Relaxed surfaces of Fe3Ga (P63/mmc)

Miller indices refer to the conventional cell with roughly a = 5.2 Å, c = 4.2 Å. A slab's termination, or an adsorbate's site, needn't be the most stable one. Unless it was free, the lattice is the bulk crystal's, which may come from another functional.

A (0001) slab (12 Fe and 4 Ga atoms, net moment 28.6 μB), relaxed in RPBE:
16
Lattice="5.2262 0 0 -2.6131 4.5261 0 0 0 20.5001" pbc="T T F"
Ga 2.613 1.509 6.827
Fe 0 1.498 7.133
Fe -1.316 3.777 7.133
Fe 1.316 3.777 7.133
Fe 1.245 0.719 9.164
Fe 3.981 0.719 9.164
Fe 2.613 3.088 9.164
Ga 0 3.017 9.252
Ga 2.613 1.509 11.248
Fe 0 1.438 11.336
Fe -1.368 3.807 11.336
Fe 1.368 3.807 11.336
Fe 1.297 0.749 13.367
Fe 3.929 0.749 13.367
Fe 2.613 3.028 13.367
Ga 0 3.017 13.673

A (0001) slab with C added as an adsorbate (1 C, 36 Fe and 12 Ga atoms, net moment 83.4 μB), relaxed in RPBE with the first 24 atoms held:
49
Lattice="0 9.0521 0 -7.8394 4.5261 0 0 0 20.5001" pbc="T T F"
Ga -2.613 1.509 5.577
Ga -5.226 6.035 5.577
Ga 0 6.035 5.577
Fe 0 1.498 5.883
Fe -6.542 3.777 5.883
Fe -3.91 3.777 5.883
Fe -1.316 3.777 5.883
Fe -2.613 6.024 5.883
Fe -6.523 8.303 5.883
Fe -3.929 8.303 5.883
Fe -1.297 8.303 5.883
Fe -5.226 10.55 5.883
Fe -1.245 0.719 7.914
Fe -2.613 3.088 7.914
Fe -6.594 5.245 7.914
Fe -3.859 5.245 7.914
Fe -1.368 5.245 7.914
Fe -5.226 7.614 7.914
Fe 0 7.614 7.914
Fe -6.472 9.771 7.914
Fe -3.981 9.771 7.914
Ga -5.226 3.017 8.002
Ga 0 3.017 8.002
Ga -2.613 7.543 8.002
Ga -2.613 1.509 10.028
Ga -5.226 6.035 9.998
Ga 0 6.035 9.998
Fe -0.002 1.442 10.09
Fe -6.6 3.81 10.07
Fe -3.861 3.804 10.09
Fe -1.365 3.804 10.09
Fe -2.613 5.957 10.07
Fe -6.466 8.336 10.07
Fe -3.976 8.333 10.09
Fe -1.25 8.333 10.09
Fe -5.225 10.494 10.09
Fe -6.539 5.273 12.116
Fe -3.91 5.279 12.116
Fe -1.316 5.279 12.116
Fe -5.23 7.552 12.116
Fe -6.527 9.799 12.116
Fe -7.836 12.078 12.116
Fe -1.223 0.706 12.184
Fe -2.613 3.113 12.184
Fe -4.003 9.758 12.184
Ga -5.254 3.033 12.37
Ga -2.613 7.512 12.37
Ga -7.812 7.559 12.37
C -2.613 1.509 13

A (0001) slab with C added as an adsorbate (1 C, 36 Fe and 12 Ga atoms, net moment 84.2 μB), relaxed in RPBE with the first 24 atoms held:
49
Lattice="0 9.0521 0 -7.8394 4.5261 0 0 0 20.5001" pbc="T T F"
Ga -2.613 1.509 5.577
Ga -5.226 6.035 5.577
Ga 0 6.035 5.577
Fe 0 1.498 5.883
Fe -6.542 3.777 5.883
Fe -3.91 3.777 5.883
Fe -1.316 3.777 5.883
Fe -2.613 6.024 5.883
Fe -6.523 8.303 5.883
Fe -3.929 8.303 5.883
Fe -1.297 8.303 5.883
Fe -5.226 10.55 5.883
Fe -1.245 0.719 7.914
Fe -2.613 3.088 7.914
Fe -6.594 5.245 7.914
Fe -3.859 5.245 7.914
Fe -1.368 5.245 7.914
Fe -5.226 7.614 7.914
Fe 0 7.614 7.914
Fe -6.472 9.771 7.914
Fe -3.981 9.771 7.914
Ga -5.226 3.017 8.002
Ga 0 3.017 8.002
Ga -2.613 7.543 8.002
Ga -5.226 6.039 10.007
Ga -7.836 10.559 10.007
Ga -2.617 10.559 10.007
Fe -0.003 1.436 10.079
Fe -6.594 3.81 10.079
Fe -3.858 3.81 10.079
Fe -1.371 3.806 10.079
Fe -2.61 5.962 10.079
Fe -6.473 8.332 10.096
Fe -3.98 8.332 10.096
Fe -1.242 8.332 10.079
Fe -5.226 10.491 10.096
Fe -2.621 3.039 12.119
Fe -6.556 5.276 12.119
Fe -3.897 5.276 12.119
Fe -1.322 5.262 12.119
Fe -1.292 9.789 12.119
Fe -7.831 12.091 12.119
Fe -5.226 7.514 12.177
Fe -6.558 9.821 12.177
Fe -3.894 9.821 12.177
Ga -0.042 2.993 12.377
Ga -5.226 3.066 12.377
Ga -2.571 7.519 12.377
C -5.226 9.052 13.139

A (0001) slab with O added as an adsorbate (36 Fe, 12 Ga and 1 O atoms, net moment 86.6 μB), relaxed in RPBE with the first 24 atoms held:
49
Lattice="0 9.0521 0 -7.8394 4.5261 0 0 0 20.5001" pbc="T T F"
Ga -2.613 1.509 5.577
Ga -5.226 6.035 5.577
Ga 0 6.035 5.577
Fe 0 1.498 5.883
Fe -6.542 3.777 5.883
Fe -3.91 3.777 5.883
Fe -1.316 3.777 5.883
Fe -2.613 6.024 5.883
Fe -6.523 8.303 5.883
Fe -3.929 8.303 5.883
Fe -1.297 8.303 5.883
Fe -5.226 10.55 5.883
Fe -1.245 0.719 7.914
Fe -2.613 3.088 7.914
Fe -6.594 5.245 7.914
Fe -3.859 5.245 7.914
Fe -1.368 5.245 7.914
Fe -5.226 7.614 7.914
Fe 0 7.614 7.914
Fe -6.472 9.771 7.914
Fe -3.981 9.771 7.914
Ga -5.226 3.017 8.002
Ga 0 3.017 8.002
Ga -2.613 7.543 8.002
Ga -5.226 6.047 10.007
Ga -7.829 10.555 10.007
Ga -2.624 10.555 10.007
Fe -0.009 1.434 10.072
Fe -6.593 3.817 10.072
Fe -3.86 3.817 10.072
Fe -1.375 3.801 10.072
Fe -2.604 5.96 10.072
Fe -6.475 8.331 10.118
Fe -3.977 8.331 10.118
Fe -1.238 8.327 10.072
Fe -5.226 10.494 10.118
Fe -2.641 3.031 12.106
Fe -1.304 5.249 12.106
Fe -6.559 5.298 12.106
Fe -3.894 5.298 12.106
Fe -1.309 9.775 12.106
Fe -7.811 12.083 12.106
Fe -5.226 7.494 12.199
Fe -6.576 9.831 12.199
Fe -3.877 9.831 12.199
Ga -0.084 2.969 12.368
Ga -5.226 3.115 12.368
Ga -2.529 7.495 12.368
O -5.226 9.052 13.29

A (0001) slab with O added as an adsorbate (36 Fe, 12 Ga and 1 O atoms, net moment 86.4 μB), relaxed in RPBE with the first 24 atoms held:
49
Lattice="0 9.0521 0 -7.8394 4.5261 0 0 0 20.5001" pbc="T T F"
Ga -2.613 1.509 5.577
Ga -5.226 6.035 5.577
Ga 0 6.035 5.577
Fe 0 1.498 5.883
Fe -6.542 3.777 5.883
Fe -3.91 3.777 5.883
Fe -1.316 3.777 5.883
Fe -2.613 6.024 5.883
Fe -6.523 8.303 5.883
Fe -3.929 8.303 5.883
Fe -1.297 8.303 5.883
Fe -5.226 10.55 5.883
Fe -1.245 0.719 7.914
Fe -2.613 3.088 7.914
Fe -6.594 5.245 7.914
Fe -3.859 5.245 7.914
Fe -1.368 5.245 7.914
Fe -5.226 7.614 7.914
Fe 0 7.614 7.914
Fe -6.472 9.771 7.914
Fe -3.981 9.771 7.914
Ga -5.226 3.017 8.002
Ga 0 3.017 8.002
Ga -2.613 7.543 8.002
Ga -2.613 1.509 9.992
Ga 0 6.035 9.992
Fe -6.596 3.818 10.095
Fe -3.857 3.818 10.095
Fe -1.364 3.805 10.07
Fe -7.831 5.957 10.095
Ga -5.226 6.035 10.052
Fe -2.622 5.957 10.095
Fe -6.461 8.329 10.095
Fe -3.991 8.329 10.095
Fe -1.249 8.331 10.07
Fe -5.226 10.494 10.07
Fe -1.266 0.763 12.098
Fe -2.641 3.048 12.098
Fe -1.347 5.289 12.098
Fe -6.52 9.767 12.098
Fe -3.932 9.767 12.098
Fe -7.812 12.1 12.098
Fe -6.541 5.275 12.269
Fe -3.911 5.275 12.269
Fe -5.226 7.553 12.269
Ga -0.064 3.054 12.356
Ga -2.549 7.58 12.356
Ga -5.226 11.996 12.356
O -5.226 6.035 13.429

A (0001) slab (36 Fe and 12 Ga atoms, net moment 86.7 μB), relaxed in RPBE with the first 24 atoms held:
48
Lattice="0 9.0521 0 -7.8394 4.5261 0 0 0 20.5001" pbc="T T F"
Ga -2.613 1.509 5.577
Ga -5.226 6.035 5.577
Ga 0 6.035 5.577
Fe 0 1.498 5.883
Fe -6.542 3.777 5.883
Fe -3.91 3.777 5.883
Fe -1.316 3.777 5.883
Fe -2.613 6.024 5.883
Fe -6.523 8.303 5.883
Fe -3.929 8.303 5.883
Fe -1.297 8.303 5.883
Fe -5.226 10.55 5.883
Fe -1.245 0.719 7.914
Fe -2.613 3.088 7.914
Fe -6.594 5.245 7.914
Fe -3.859 5.245 7.914
Fe -1.368 5.245 7.914
Fe -5.226 7.614 7.914
Fe 0 7.614 7.914
Fe -6.472 9.771 7.914
Fe -3.981 9.771 7.914
Ga -5.226 3.017 8.002
Ga 0 3.017 8.002
Ga -2.613 7.543 8.002
Ga -5.226 6.037 10.001
Ga -7.837 10.56 10.001
Ga -2.615 10.56 10.001
Fe -0.001 1.437 10.091
Fe -6.595 3.809 10.091
Fe -3.858 3.809 10.091
Fe -1.37 3.807 10.091
Fe -2.612 5.963 10.091
Fe -6.472 8.333 10.092
Fe -3.981 8.333 10.092
Fe -1.243 8.333 10.091
Fe -5.226 10.49 10.092
Fe -1.296 0.749 12.124
Fe -2.613 3.029 12.124
Fe -6.543 5.274 12.124
Fe -3.91 5.274 12.124
Fe -1.317 5.275 12.124
Fe -5.226 7.556 12.131
Fe 0 7.555 12.124
Fe -6.522 9.8 12.131
Fe -3.931 9.8 12.131
Ga -5.226 3.018 12.437
Ga -0.001 3.017 12.437
Ga -2.612 7.543 12.437
